Relaxed point defects in Sm4Cd2PtPdO12 (P21/c)

Each is one defect in a periodic cell, named by the atoms that it adds and removes. Nearby atoms may have rearranged, and its site needn't be the most stable one. Unless it was free, the lattice is the bulk crystal's, which may come from another functional.

Sm in place of one O atom (Cd8O47Pd4Pt4Sm17, charge -3), loosely relaxed in r2SCAN:
80
Lattice="10.9625 0 0.029 5.4378 5.9051 -7.9413 -5.4378 5.9051 7.9413" pbc="T T T"
Sm 13.645 6.334 -6.341
O 4.716 5.392 -6.184
O 10.198 5.519 -5.979
Sm 7.949 6.2 -6.05
Sm 10.881 7.39 -5.031
O 12.796 4.674 -4.839
O 6.729 7.64 -4.354
O 7.298 4.731 -4.263
Cd 5.157 6.149 -4.115
Pt 13.7 3.012 -3.975
Pt 13.522 8.717 -4.02
Pd 8.213 2.946 -3.884
O 10.008 3.712 -3.776
O 4.428 4.078 -3.506
O 9.793 6.613 -3.232
Cd 11.439 5.17 -3.127
O 3.58 7.291 -3.041
O 1.753 3.533 -2.28
O 1.636 9.391 -2.346
O 7.951 9.087 -2.168
Sm 10.581 2.37 -2.03
Sm 5.535 2.565 -2.024
Sm 8.13 5.548 -1.996
O 7.777 3.227 -1.929
O 5.886 6.259 -1.941
Sm 10.567 8.389 -1.935
Sm 5.658 8.582 -1.929
Sm 3.205 5.434 -1.748
O 1.093 6.529 -1.522
O 10.079 4.351 -0.874
O 9.994 10.336 -0.893
O 4.344 3.767 -0.586
O 9.307 1.132 -0.491
O 4.279 9.589 -0.514
O 9.332 7.008 -0.4
Cd 2.365 8.554 -0.365
Cd 2.463 2.71 -0.259
O 3.517 0.753 -0.208
Pd 5.381 0.049 0.045
Pd 5.43 6.262 0.027
O 3.517 6.757 -0.037
O 7.164 5.111 0.148
Pt 0.003 5.881 0.074
O 7.217 10.975 0.061
Cd 8.544 9.192 0.285
Cd 8.567 3.345 0.459
O 6.727 8.135 0.488
O 1.517 10.583 0.47
O 1.587 4.705 0.697
O 0.844 1.672 0.773
O 0.819 7.489 0.939
O 6.715 2.194 1.046
Sm 5.401 4.003 1.412
O -1.028 5.285 1.706
Sm 7.915 6.504 1.799
O 3.613 2.425 1.93
Sm 5.316 9.182 1.889
O 5.005 6.168 2.026
Sm 2.655 6.411 2.127
O 3.048 8.703 2.093
Sm 0.376 9.305 2.223
O 9.281 2.334 2.348
O 9.239 8.378 2.293
Sm 0.36 3.446 2.379
O 7.323 4.516 2.976
O 6.674 7.788 3.446
O 1.672 5.054 3.605
Cd -0.306 6.112 3.725
Pd 2.984 2.845 3.808
O 1.056 7.881 3.822
O 4.837 3.616 3.932
Cd 5.795 5.654 4.179
O 3.72 7.048 4.439
O -0.786 4.099 4.545
O -1.837 7.312 4.802
Sm 2.574 5.52 5.802
Sm -2.302 5.25 6.037
O 0.442 6.26 6.074
O 6.439 6.382 6.165
Pt 5.53 5.922 7.915

Sm in place of one O atom (Cd8O47Pd4Pt4Sm17, charge +2, atomic moments summing to 0.9 μB), loosely relaxed in r2SCAN:
80
Lattice="10.9625 0 0.029 5.4378 5.9051 -7.9413 -5.4378 5.9051 7.9413" pbc="T T T"
Pt 5.512 5.906 -7.904
Pd 10.91 5.897 -7.826
Sm 13.681 6.226 -6.157
O 4.807 5.427 -6.079
O 10.46 5.583 -5.85
Sm 8.127 6.266 -5.904
O 12.778 4.315 -5.067
Cd 11.06 7.602 -5.012
O 7.29 4.681 -4.257
O 6.682 7.723 -4.319
Pt 13.377 8.686 -4.073
Cd 5.219 6.049 -3.979
Pd 8.372 8.796 -3.976
Pd 8.189 2.896 -3.852
O 2.943 6.694 -3.706
O 9.872 3.855 -3.579
Sm 11.475 5.246 -3.498
O 9.435 7.02 -3.505
O 4.358 4.035 -3.364
O 1.688 3.59 -2.327
O 1.728 9.289 -2.26
Sm 8.233 5.505 -1.981
O 6.141 6.383 -2.004
O 8.018 9.076 -2.033
Sm 10.613 2.402 -1.887
Sm 5.447 2.511 -1.91
O 7.691 3.18 -1.94
Sm 10.611 8.447 -1.904
Sm 5.738 8.732 -1.892
Sm 3.097 5.502 -1.682
O 11.881 6.437 -1.621
O 4.033 7.367 -0.806
O 10.061 4.298 -0.701
O 10.058 10.25 -0.658
O 4.44 4.038 -0.493
O 9.347 1.062 -0.405
O 9.354 6.952 -0.386
O 4.554 10.068 -0.319
Cd 2.573 2.815 -0.175
Pd 5.519 6.214 -0.151
Cd 2.515 8.72 -0.181
O 3.705 0.885 -0.138
Pt 0.056 5.89 0.085
O 7.239 10.868 0.146
Cd 8.309 3.083 0.225
O 7.121 4.992 0.215
O 6.659 7.931 0.405
Cd 8.517 9.072 0.393
O 1.673 10.681 0.535
O 6.356 1.802 0.645
O 1.762 4.851 0.575
O 0.945 1.677 0.752
O 0.963 7.499 0.86
Sm 5.411 4.003 1.577
O 4.79 6.137 1.783
Sm 8.099 6.363 1.811
O -0.748 5.404 1.876
Sm 5.378 9.039 1.88
O 3.559 2.578 2.078
O 3.118 8.618 2.127
O 9.02 2.458 2.186
Sm 0.194 3.315 2.22
Sm 2.549 6.332 2.25
Sm 0.408 9.27 2.233
O 9.295 8.291 2.343
O 7.307 4.59 3.123
O 6.717 7.683 3.344
O 1.848 4.581 3.666
O 1.086 7.73 3.822
Cd -0.243 5.924 3.966
Pt -2.687 8.813 3.954
O 4.631 3.901 4.147
Cd 5.73 5.832 4.14
O -1.055 3.913 4.545
O 3.734 7.055 4.497
O -1.804 7.263 4.925
Sm 2.782 5.503 5.995
Sm -2.457 5.366 6.105
O 0.531 6.116 6.136
O 6.405 6.366 6.208

Sm in place of one O atom (Cd8O47Pd4Pt4Sm17, charge +4, atomic moments summing to 0.9 μB), loosely relaxed in r2SCAN:
80
Lattice="10.9625 0 0.029 5.4378 5.9051 -7.9413 -5.4378 5.9051 7.9413" pbc="T T T"
Pt 5.512 5.902 -7.902
Pd 10.899 5.905 -7.837
Sm 13.698 6.178 -6.176
O 4.844 5.466 -6.052
O 10.417 5.555 -5.869
Sm 8.098 6.277 -5.915
O 12.763 4.313 -5.069
Cd 11.036 7.54 -5.037
O 7.277 4.677 -4.284
O 6.689 7.716 -4.3
Pt 13.356 8.696 -4.055
Pd 8.379 8.8 -3.979
Cd 5.263 5.99 -3.945
Pd 8.166 2.899 -3.846
O 2.918 6.761 -3.729
O 9.847 3.839 -3.531
Sm 11.449 5.204 -3.508
O 9.443 7.028 -3.509
O 4.274 4.067 -3.295
O 1.695 3.555 -2.314
O 1.786 9.196 -2.269
Sm 8.272 5.498 -1.986
O 6.167 6.349 -1.97
O 8.019 9.062 -2.032
Sm 5.413 2.54 -1.908
O 7.644 3.203 -1.944
Sm 10.599 8.447 -1.899
Sm 5.736 8.715 -1.93
Sm 10.618 2.394 -1.833
Sm 3.045 5.529 -1.698
O 11.829 6.429 -1.656
O 4.076 7.327 -0.774
O 10.051 4.297 -0.658
O 10.058 10.22 -0.604
O 4.583 4.309 -0.458
O 9.326 1.039 -0.377
O 9.356 6.941 -0.364
O 4.548 10.077 -0.361
O 3.736 0.982 -0.2
Cd 2.583 8.736 -0.153
Cd 2.592 2.881 -0.113
Pd 5.547 6.166 -0.131
Pt 0.076 5.893 0.073
Cd 8.262 3.049 0.186
O 7.19 10.8 0.162
O 7.14 5.012 0.283
O 6.563 7.795 0.327
Cd 8.454 9.005 0.347
O 1.831 4.91 0.489
O 1.702 10.703 0.49
O 0.923 1.702 0.725
O 6.334 1.798 0.673
O 0.993 7.505 0.805
Sm 5.443 3.995 1.67
O 4.812 6.132 1.784
O -0.649 5.422 1.892
Sm 8.194 6.333 1.856
Sm 5.372 9.031 1.853
O 3.565 2.592 2.069
O 3.133 8.607 2.141
O 8.915 2.484 2.188
Sm 2.545 6.33 2.242
Sm 0.406 9.269 2.172
Sm 0.13 3.28 2.265
O 9.271 8.339 2.31
O 7.323 4.576 3.18
O 6.751 7.668 3.276
O 1.855 4.572 3.654
O 1.05 7.77 3.806
Pt -2.7 8.812 3.943
Cd -0.179 5.914 4.009
Cd 5.687 5.897 4.11
O 4.641 3.918 4.153
O -1.025 3.903 4.501
O 3.713 7.063 4.519
O -1.803 7.254 4.877
Sm 2.792 5.492 6.004
Sm -2.464 5.408 6.104
O 0.565 6.165 6.151
O 6.374 6.314 6.19

Sm in place of one O atom (Cd8O47Pd4Pt4Sm17, charge -2, atomic moments summing to 0.9 μB), loosely relaxed in r2SCAN:
80
Lattice="10.9625 0 0.029 5.4378 5.9051 -7.9413 -5.4378 5.9051 7.9413" pbc="T T T"
Pd 10.797 5.9 -7.903
Sm 13.659 6.292 -6.283
O 4.738 5.415 -6.173
O 10.196 5.525 -5.978
Sm 7.941 6.213 -6.042
Sm 10.87 7.377 -4.953
O 12.76 4.651 -4.823
O 6.69 7.683 -4.361
O 7.302 4.738 -4.258
Cd 5.216 6.108 -4.087
Pt 13.509 8.709 -4.055
Pt 13.696 3.007 -3.973
Pd 8.217 2.949 -3.881
O 10.004 3.72 -3.739
O 4.411 4.08 -3.492
O 9.811 6.61 -3.185
Cd 11.448 5.152 -3.069
O 3.588 7.265 -3.116
O 1.776 3.519 -2.264
O 1.703 9.365 -2.328
O 7.888 9.096 -2.161
Sm 10.601 2.362 -2.015
Sm 5.519 2.567 -2.021
Sm 8.151 5.543 -1.982
Sm 5.635 8.587 -1.95
O 7.764 3.216 -1.931
O 5.919 6.273 -1.929
Sm 10.624 8.384 -1.882
Sm 3.218 5.47 -1.719
O 1.122 6.529 -1.515
O 9.98 10.325 -0.876
O 10.095 4.339 -0.846
O 4.349 3.777 -0.576
O 9.3 1.111 -0.497
O 4.385 9.843 -0.498
O 9.322 7 -0.384
Cd 2.449 8.692 -0.299
O 3.524 0.752 -0.229
Cd 2.477 2.727 -0.237
O 3.623 6.929 -0.105
Pd 5.462 6.224 0.031
Pt 0.016 5.895 0.075
O 7.202 10.978 0.089
O 7.159 5.044 0.162
Cd 8.509 9.168 0.256
Cd 8.49 3.242 0.35
O 6.698 8.124 0.516
O 1.509 10.592 0.493
O 0.843 1.679 0.749
O 1.63 4.746 0.664
O 6.548 1.974 0.899
O 0.836 7.53 0.896
Sm 5.411 3.956 1.422
O -1.006 5.326 1.718
Sm 7.926 6.485 1.792
O 3.618 2.412 1.958
O 4.967 6.106 2.015
Sm 5.365 9.182 1.973
Sm 2.655 6.42 2.093
O 3.085 8.712 2.099
Sm 0.352 9.299 2.225
O 9.201 2.376 2.26
Sm 0.326 3.46 2.339
O 9.218 8.391 2.28
O 7.292 4.502 2.974
O 6.677 7.761 3.46
O 1.688 5.059 3.579
Cd -0.274 6.113 3.718
Pd 2.97 2.838 3.833
O 1.058 7.893 3.824
O 4.837 3.585 3.987
Cd 5.736 5.656 4.155
O 3.723 7.054 4.44
O -0.815 4.092 4.513
O -1.821 7.319 4.78
Sm 2.572 5.519 5.799
Sm -2.339 5.322 5.941
O 0.431 6.241 6.08
O 6.418 6.348 6.147
Pt 5.524 5.918 7.912

Sm in place of one Cd atom (Cd7O48Pd4Pt4Sm17, charge +1), loosely relaxed in r2SCAN:
80
Lattice="10.9625 0 0.029 5.4378 5.9051 -7.9413 -5.4378 5.9051 7.9413" pbc="T T T"
O 4.551 5.388 -6.184
Sm 13.346 6.309 -6.101
O 10.449 5.631 -6.035
Sm 8.262 6.272 -5.944
O 12.722 4.547 -4.738
O 12.075 7.756 -4.536
O 7.181 4.711 -4.398
O 6.512 7.876 -4.212
Sm 5.27 6.029 -4.123
Pd 8.17 2.968 -3.962
Pt 2.729 8.837 -3.953
Pt 13.667 2.956 -3.923
Cd 11.101 5.829 -3.833
O 9.867 3.993 -3.688
O 9.132 7.089 -3.544
O 4.268 4.113 -3.33
O 3.628 7.226 -3.103
O 1.845 3.403 -2.17
O 1.846 9.333 -2.195
Sm 10.671 2.523 -2.098
Sm 10.682 8.438 -2.104
O 7.702 9.134 -2.064
O 7.667 3.221 -2.047
Sm 8.268 5.488 -1.967
Sm 5.463 2.561 -1.929
O 6.045 6.188 -1.903
Sm 5.507 8.517 -1.862
O 11.748 6.363 -1.777
Sm 2.894 5.473 -1.727
O 10.029 10.185 -0.763
O 10.036 4.254 -0.701
O 9.332 1.09 -0.55
O 9.345 6.994 -0.504
O 4.555 4.141 -0.375
O 4.527 10.059 -0.398
O 3.773 0.988 -0.241
O 3.806 6.93 -0.192
Cd 2.6 8.783 -0.162
Cd 2.571 2.819 -0.137
Pt 0.004 5.892 0.001
Pd 5.511 5.91 0.017
Pt 10.95 11.799 0.021
Cd 8.387 3.013 0.194
Cd 8.387 8.946 0.165
O 7.185 10.787 0.209
O 7.216 4.892 0.267
O 6.423 1.766 0.414
O 6.443 7.68 0.436
O 1.664 4.82 0.514
O 1.612 10.708 0.552
O 0.972 7.494 0.728
O 0.932 1.578 0.815
O -0.82 5.445 1.804
Sm 5.496 3.36 1.945
O 4.997 5.66 1.923
Sm 7.999 6.328 1.892
Sm 2.785 6.319 2.035
Sm 0.271 9.216 2.022
Sm 5.484 9.232 1.973
O 3.292 2.663 2.057
Sm 0.292 3.408 2.078
O 3.253 8.626 2.065
O 9.087 8.399 2.229
O 9.16 2.39 2.265
O 7.35 4.546 3.209
O 6.633 7.754 3.435
O 1.831 4.718 3.528
O 1.02 7.878 3.72
Cd -0.129 5.98 3.863
Pd 2.773 2.959 3.964
Cd 5.688 5.806 4.126
O 4.482 3.956 4.204
O 3.694 7.12 4.375
O -1.097 4.033 4.576
O -1.783 7.254 4.763
Sm 2.783 5.514 5.914
O 0.578 6.173 6.027
Sm -2.471 5.482 6.067
O 6.353 6.376 6.181
Pd 0.051 5.901 7.93

Sm in place of one Pd atom (Cd8O48Pd3Pt4Sm17, charge -1), loosely relaxed in r2SCAN:
80
Lattice="10.9625 0 0.029 5.4378 5.9051 -7.9413 -5.4378 5.9051 7.9413" pbc="T T T"
O 4.699 5.508 -6.103
Sm 13.543 6.336 -5.958
O 10.157 5.468 -5.862
Sm 8.082 6.334 -5.916
O 12.74 4.595 -4.657
O 7.264 4.701 -4.391
O 12.004 7.8 -4.401
O 6.549 7.79 -4.326
Pd 8.2 2.952 -3.954
Cd 5.364 5.943 -4.035
Pt 13.68 2.953 -3.942
Cd 11.013 5.816 -3.856
O 9.929 3.87 -3.594
O 9.122 7.119 -3.464
O 4.292 4.085 -3.395
O 3.624 7.191 -3.258
O 1.862 3.381 -2.182
O 1.847 9.288 -2.203
Sm 5.498 2.636 -2.061
Sm 10.713 8.401 -2.075
O 7.605 9.133 -2.063
Sm 10.698 2.515 -1.953
O 7.679 3.249 -2.049
Sm 8.247 5.508 -1.969
Sm 5.423 8.425 -1.99
Sm 2.918 5.46 -1.876
O 6.042 6.155 -1.884
O 11.746 6.307 -1.794
O 9.992 4.293 -0.676
O 4.421 9.91 -0.63
O 10.161 10.069 -0.615
O 9.333 1.084 -0.512
O 9.334 6.998 -0.496
O 4.572 4.139 -0.448
O 3.535 0.994 -0.325
O 3.744 6.842 -0.257
Cd 2.617 8.765 -0.153
Cd 2.629 2.902 -0.113
Pt 0 5.905 0
Pd 5.482 5.906 0.015
Pt -0.001 11.809 0
Sm 5.483 11.807 0.016
Cd 8.334 8.908 0.142
Cd 8.344 3.045 0.18
O 7.219 4.969 0.286
O 7.434 10.819 0.348
O 1.628 4.812 0.524
O 6.393 7.672 0.48
O 1.631 10.726 0.541
O 0.804 1.74 0.642
O 6.538 1.901 0.655
O 0.971 7.516 0.705
O -0.784 5.503 1.821
O 4.921 5.657 1.915
Sm 8.044 6.35 1.907
Sm 5.54 3.386 2.016
Sm 2.716 6.3 1.996
Sm 0.265 9.294 1.982
O 3.359 2.676 2.092
Sm 0.248 3.408 2.104
O 3.279 8.56 2.08
Sm 5.461 9.168 2.097
O 9.115 2.52 2.229
O 9.101 8.429 2.212
O 7.338 4.618 3.286
O 6.67 7.724 3.428
O 1.841 4.69 3.491
O 1.031 7.941 3.627
Cd -0.049 5.994 3.882
Pt -2.718 2.953 3.969
Pd 2.762 2.951 3.984
Cd 5.598 5.864 4.066
O -1.039 4.009 4.426
O 4.413 4.018 4.354
O 3.699 7.109 4.421
O -1.777 7.216 4.683
Sm 2.879 5.476 5.948
O 0.802 6.336 5.891
Sm -2.579 5.473 5.981
O 6.266 6.301 6.133

Sm in place of one Pt atom (Cd8O48Pd4Pt3Sm17, charge -1), relaxed in r2SCAN:
80
Lattice="10.9625 0 0.029 5.4378 5.9051 -7.9413 -5.4378 5.9051 7.9413" pbc="T T T"
O 4.434 5.355 -5.969
O 10.443 5.661 -6.007
Sm 13.347 6.311 -5.957
Sm 8.23 6.309 -5.853
O 12.691 4.554 -4.65
O 12.027 7.782 -4.447
O 7.267 4.732 -4.327
O 6.493 7.834 -4.197
Cd 5.303 5.965 -4.074
Pd 8.2 8.855 -3.957
Cd 11.061 5.814 -3.774
O 9.897 3.962 -3.748
O 9.133 7.093 -3.513
O 4.327 4.019 -3.336
O 3.614 7.213 -3.216
Sm 10.734 2.549 -2.176
O 1.916 3.401 -2.155
O 1.916 9.33 -2.16
O 7.6 3.269 -2.082
Sm 10.729 8.42 -2.124
O 7.542 9.126 -2.093
Sm 8.185 5.505 -2.004
Sm 5.446 2.533 -1.904
O 5.983 6.152 -1.898
Sm 5.404 8.429 -1.942
Sm 2.98 5.464 -1.844
O 11.817 6.35 -1.754
O 9.894 10.066 -0.883
O 9.262 1.213 -0.773
O 10.037 4.289 -0.783
O 9.334 6.973 -0.552
O 4.539 4.148 -0.386
O 4.582 10.037 -0.414
O 3.775 0.991 -0.277
O 3.785 6.93 -0.256
Cd 2.631 2.899 -0.059
Cd 2.601 8.801 -0.072
Sm 10.962 0.002 0.028
Pd 5.483 5.903 0.013
Pt 10.962 5.902 0.026
Cd 8.362 3.002 0.09
Cd 8.331 8.908 0.089
O 7.18 4.876 0.281
O 7.202 10.825 0.298
O 6.392 1.769 0.442
O 6.426 7.658 0.414
O 1.628 4.833 0.577
O 0.926 7.518 0.801
O 1.715 10.604 0.775
O 1.075 1.738 0.919
O -0.854 5.456 1.779
O 4.98 5.654 1.924
Sm 7.984 6.341 1.87
Sm 5.511 9.272 1.929
Sm 5.562 3.376 1.964
Sm 2.777 6.3 2.03
O 3.425 2.679 2.121
O 3.356 8.54 2.101
O 9.047 2.476 2.183
Sm 0.232 3.388 2.152
O 9.049 8.405 2.184
Sm 0.231 9.259 2.186
O 7.346 4.592 3.239
O 6.632 7.789 3.363
O 1.829 4.713 3.54
Cd -0.099 5.993 3.802
O 1.058 7.849 3.765
Pt 8.243 2.951 3.996
Pt -2.719 8.854 3.971
Pd 2.759 8.856 3.98
Cd 5.662 5.84 4.099
O 4.464 3.977 4.231
O 3.691 7.073 4.339
O -1.067 4.026 4.475
O -1.731 7.247 4.679
Sm 2.741 5.495 5.872
Sm -2.386 5.495 5.993
O 0.531 6.147 6.031
O 6.529 6.453 5.994
Pd 0.049 5.904 7.953

Cd in place of one O atom (Cd9O47Pd4Pt4Sm16, charge +2), loosely relaxed in r2SCAN:
80
Lattice="10.9625 0 0.029 5.4378 5.9051 -7.9413 -5.4378 5.9051 7.9413" pbc="T T T"
O 4.743 5.459 -6.137
O 10.38 5.7 -6.06
Sm 13.594 6.139 -5.862
Sm 8.167 6.232 -5.91
O 12.595 4.5 -4.703
O 12.163 7.729 -4.702
O 7.15 4.681 -4.443
O 6.525 7.803 -4.157
Cd 5.321 5.984 -4.019
Pt 2.744 8.819 -3.95
Cd 11.034 5.864 -3.884
Pd 8.212 8.798 -3.915
O 9.74 4.008 -3.687
O 4.136 4.169 -3.458
O 9.141 7.069 -3.502
O 3.616 7.222 -3.087
O 1.772 9.341 -2.257
Sm 10.669 2.532 -2.17
Sm 5.132 2.577 -2.212
O 1.853 3.377 -2.179
O 7.408 3.271 -2.087
Sm 8.197 5.474 -1.98
Sm 10.659 8.387 -2.002
O 7.687 9.057 -2.014
Sm 5.452 8.427 -1.869
Sm 2.901 5.478 -1.773
O 5.982 6.146 -1.842
O 11.748 6.335 -1.813
O 9.998 4.256 -0.758
O 9.418 1.14 -0.658
O 10.059 10.162 -0.702
Cd 7.422 1.884 -0.469
O 9.322 6.977 -0.476
O 3.917 1.121 -0.388
O 4.628 4.052 -0.368
O 4.469 9.891 -0.365
Cd 2.599 2.837 -0.157
Cd 2.576 8.695 -0.241
O 3.752 6.813 -0.133
Pd 5.601 0.104 0.007
Pt 10.96 5.868 -0.004
Pd 5.482 5.864 0.059
O 7.253 5.01 0.235
Cd 8.297 8.967 0.153
O 7.352 10.963 0.252
O 1.675 10.741 0.438
O 1.657 4.798 0.52
O 6.38 7.668 0.489
O 0.937 7.492 0.676
O 1.005 1.573 0.75
Cd 8.738 3.706 0.95
O -0.835 5.358 1.773
Sm 5.324 9.278 1.907
Sm 5.372 3.345 2.017
O 4.936 5.583 1.978
Sm 2.735 6.33 2.046
Sm 7.956 6.492 1.953
Sm 0.284 9.276 1.968
O 3.194 2.647 2.093
Sm 0.508 3.314 2.129
O 3.137 8.637 2.072
O 9.046 8.502 2.187
O 9.324 2.316 2.399
O 7.377 4.474 3.058
O 6.511 7.768 3.435
O 1.856 4.678 3.589
O 0.914 7.843 3.643
Cd -0.114 5.882 3.891
Pd 2.625 8.847 3.979
Pt 8.138 8.845 3.975
Cd 5.758 5.744 4.118
O 4.499 3.907 4.248
O 3.631 7.099 4.363
O -1.914 7.117 4.591
O -1.132 4.045 4.666
Sm 2.932 5.366 5.818
O 0.788 6.33 6.046
O 6.354 6.364 6.136
Sm -2.461 5.427 6.177
Pt -5.405 5.909 7.906

Cd in place of one O atom (Cd9O47Pd4Pt4Sm16, charge -2), loosely relaxed in r2SCAN:
80
Lattice="10.9625 0 0.029 5.4378 5.9051 -7.9413 -5.4378 5.9051 7.9413" pbc="T T T"
Sm 13.56 6.313 -6.284
O 4.665 5.363 -6.177
O 10.523 5.708 -5.908
Sm 8.244 6.261 -5.921
O 12.848 4.52 -4.908
Cd 11.274 7.575 -4.806
O 7.26 4.73 -4.283
O 6.647 7.777 -4.204
Cd 5.199 6.107 -4.132
Pt 13.582 8.775 -3.988
Pd 8.179 2.933 -3.908
O 9.894 3.874 -3.74
O 9.323 7.064 -3.578
O 4.431 4.024 -3.507
Cd 11.42 5.275 -3.391
O 3.611 7.287 -3.056
O 1.706 3.555 -2.33
O 1.67 9.403 -2.313
Sm 10.566 2.424 -2.068
O 7.941 9.091 -2.076
Sm 5.489 2.491 -2.032
O 7.714 3.192 -1.955
Sm 8.087 5.525 -2.006
Sm 10.572 8.413 -1.955
O 5.888 6.253 -1.942
Sm 5.639 8.571 -1.918
Sm 3.154 5.412 -1.779
O 11.901 6.452 -1.655
O 10.025 4.319 -0.837
O 10.055 10.296 -0.832
O 4.298 3.739 -0.621
O 9.334 1.128 -0.478
O 9.316 6.981 -0.504
O 4.321 9.627 -0.446
Cd 2.407 2.687 -0.301
Cd 2.403 8.61 -0.322
O 3.647 0.834 -0.129
O 3.481 6.752 -0.062
Pt 0.036 0.016 -0.002
Pd 5.501 0.062 0.021
Pd 5.393 6.2 0.016
O 7.133 5.093 0.132
Pt 10.936 5.875 0.052
O 7.287 10.938 0.056
Cd 8.58 9.142 0.341
Cd 8.474 3.286 0.408
O 6.722 8.111 0.491
O 1.613 10.679 0.543
O 1.557 4.73 0.648
O 0.813 7.517 0.824
O 0.92 1.59 0.871
O 6.651 2.166 1.009
Sm 5.278 3.878 1.429
O -0.951 5.333 1.735
Sm 7.89 6.459 1.789
Sm 5.37 9.255 1.844
O 3.383 2.618 2.016
O 4.96 6.071 2.004
Sm 2.654 6.38 2.087
O 3.099 8.688 2.084
Sm 0.331 3.37 2.241
Sm 0.399 9.304 2.193
O 9.247 2.341 2.327
O 9.278 8.285 2.317
O 7.3 4.499 2.991
O 6.633 7.78 3.438
O 1.922 4.68 3.602
O 1.088 7.739 3.725
Cd -0.303 6.024 3.766
Pd 2.913 2.914 3.928
Pt -2.693 8.851 3.94
O 4.702 3.773 4.034
Cd 5.812 5.714 4.17
O 3.717 7.073 4.426
O -0.96 4.055 4.512
O -1.846 7.253 4.854
Sm 2.688 5.532 5.893
O 0.495 6.146 5.986
Sm -2.335 5.318 6.16
O 6.449 6.434 6.213

Cd in place of one O atom (Cd9O47Pd4Pt4Sm16, charge +1, atomic moments summing to 0.8 μB), relaxed in r2SCAN:
80
Lattice="10.9625 0 0.029 5.4378 5.9051 -7.9413 -5.4378 5.9051 7.9413" pbc="T T T"
O 4.719 5.458 -6.15
O 10.362 5.694 -6.053
Sm 8.164 6.243 -5.904
Sm 13.572 6.188 -5.89
O 12.613 4.516 -4.716
O 12.152 7.725 -4.64
O 7.146 4.687 -4.447
O 6.545 7.793 -4.178
Cd 5.302 5.996 -4.033
Cd 11.036 5.846 -3.875
Pt 2.752 8.821 -3.928
Pd 8.225 8.8 -3.926
O 9.74 4.005 -3.678
O 4.147 4.161 -3.455
O 9.14 7.063 -3.502
O 3.62 7.232 -3.056
O 1.747 9.359 -2.259
Sm 10.653 2.523 -2.16
Sm 5.145 2.57 -2.196
O 1.836 3.381 -2.188
O 7.418 3.258 -2.107
Sm 8.194 5.457 -1.969
Sm 10.65 8.383 -2.022
O 7.698 9.061 -2.022
O 5.987 6.15 -1.854
Sm 5.46 8.427 -1.865
Sm 2.907 5.469 -1.773
O 11.751 6.337 -1.802
O 9.417 1.106 -0.679
O 10.004 4.249 -0.744
O 10.07 10.154 -0.707
O 9.325 6.979 -0.482
O 3.897 1.121 -0.397
Cd 7.407 1.928 -0.41
O 4.605 4.061 -0.389
O 4.428 9.825 -0.381
Cd 2.544 8.672 -0.254
Cd 2.595 2.84 -0.161
O 3.728 6.806 -0.133
Pd 5.584 0.104 0.004
Pt 10.956 5.867 0.003
Pd 5.482 5.879 0.051
O 7.257 5.039 0.24
Cd 8.309 8.971 0.155
O 7.327 10.936 0.259
O 1.655 4.799 0.52
O 6.391 7.682 0.48
O 1.682 10.74 0.452
O 0.997 1.58 0.746
O 0.923 7.491 0.693
Cd 8.725 3.684 0.976
O -0.842 5.356 1.778
Sm 5.325 9.29 1.883
Sm 5.42 3.339 1.984
O 4.954 5.582 1.97
Sm 2.752 6.328 2.041
Sm 7.954 6.49 1.952
Sm 0.283 9.286 1.97
O 3.229 2.649 2.084
Sm 0.512 3.319 2.129
O 3.149 8.627 2.062
O 9.056 8.493 2.19
O -1.583 2.31 2.429
O 7.387 4.481 3.075
O 6.509 7.775 3.428
O 1.862 4.678 3.577
O 0.915 7.847 3.634
Cd -0.111 5.892 3.888
Pd 2.626 8.849 3.967
Pt 8.139 8.851 3.97
Cd 5.755 5.746 4.121
O 4.505 3.913 4.242
O 3.63 7.093 4.351
O -1.916 7.121 4.594
O -1.116 4.051 4.665
Sm 2.909 5.385 5.83
O 0.781 6.329 6.035
O 6.369 6.367 6.136
Sm -2.448 5.416 6.185
Pt -5.4 5.904 7.898

Cd in place of one O atom (Cd9O47Pd4Pt4Sm16, charge -1, atomic moments summing to 0.9 μB), loosely relaxed in r2SCAN:
80
Lattice="10.9625 0 0.029 5.4378 5.9051 -7.9413 -5.4378 5.9051 7.9413" pbc="T T T"
Pd 10.915 5.918 -7.886
O 4.693 5.378 -6.166
Sm 13.597 6.286 -6.238
O 10.479 5.659 -5.899
Sm 8.215 6.258 -5.913
O 12.829 4.512 -4.89
Cd 11.235 7.521 -4.82
O 7.266 4.727 -4.279
O 6.612 7.816 -4.205
Cd 5.238 6.085 -4.108
Pt 13.552 8.766 -4.02
Pd 8.186 2.929 -3.905
O 9.9 3.859 -3.715
O 9.31 7.068 -3.569
O 4.42 4.035 -3.486
Cd 11.427 5.251 -3.348
O 3.609 7.275 -3.109
O 1.723 3.547 -2.313
O 1.709 9.385 -2.303
O 7.906 9.102 -2.077
Sm 10.581 2.423 -2.043
Sm 5.48 2.508 -2.011
O 7.714 3.187 -1.964
Sm 8.107 5.525 -1.999
O 5.916 6.272 -1.935
Sm 10.599 8.416 -1.949
Sm 5.628 8.577 -1.932
Sm 3.16 5.441 -1.757
O 11.908 6.455 -1.656
O 10.033 4.313 -0.808
O 10.044 10.293 -0.823
O 4.307 3.765 -0.598
O 9.335 1.112 -0.476
O 9.317 6.98 -0.496
O 4.43 9.85 -0.416
Cd 2.427 2.712 -0.27
Cd 2.473 8.719 -0.275
O 3.662 0.836 -0.133
O 3.55 6.879 -0.107
Pt 0.036 0.011 -0.006
Pt -0.013 5.888 0.026
Pd 5.413 6.183 0.016
O 7.128 5.041 0.14
O 7.281 10.944 0.091
Cd 8.405 3.205 0.324
Cd 8.564 9.125 0.322
O 6.711 8.095 0.502
O 1.616 10.685 0.544
O 1.587 4.755 0.629
O 6.519 1.966 0.808
O 0.839 7.545 0.793
O 0.921 1.596 0.851
Sm 5.308 3.851 1.45
O -0.916 5.368 1.756
Sm 7.92 6.439 1.778
Sm 5.405 9.206 1.922
O 3.394 2.609 2.024
O 4.929 6.039 1.988
Sm 2.649 6.387 2.06
O 3.119 8.688 2.088
Sm 0.299 3.378 2.207
Sm 0.389 9.291 2.197
O 9.176 2.384 2.258
O 9.271 8.299 2.312
O 7.26 4.479 2.965
O 6.658 7.751 3.439
O 1.905 4.686 3.594
O 1.094 7.745 3.736
Cd -0.261 6.008 3.793
Pd 2.899 2.921 3.931
Pt -2.687 8.851 3.947
O 4.693 3.768 4.049
Cd 5.772 5.721 4.146
O 3.721 7.075 4.432
O -1.019 4.052 4.511
O -1.822 7.262 4.844
Sm 2.694 5.534 5.9
O 0.494 6.151 6.032
Sm -2.379 5.376 6.101
O 6.429 6.411 6.195
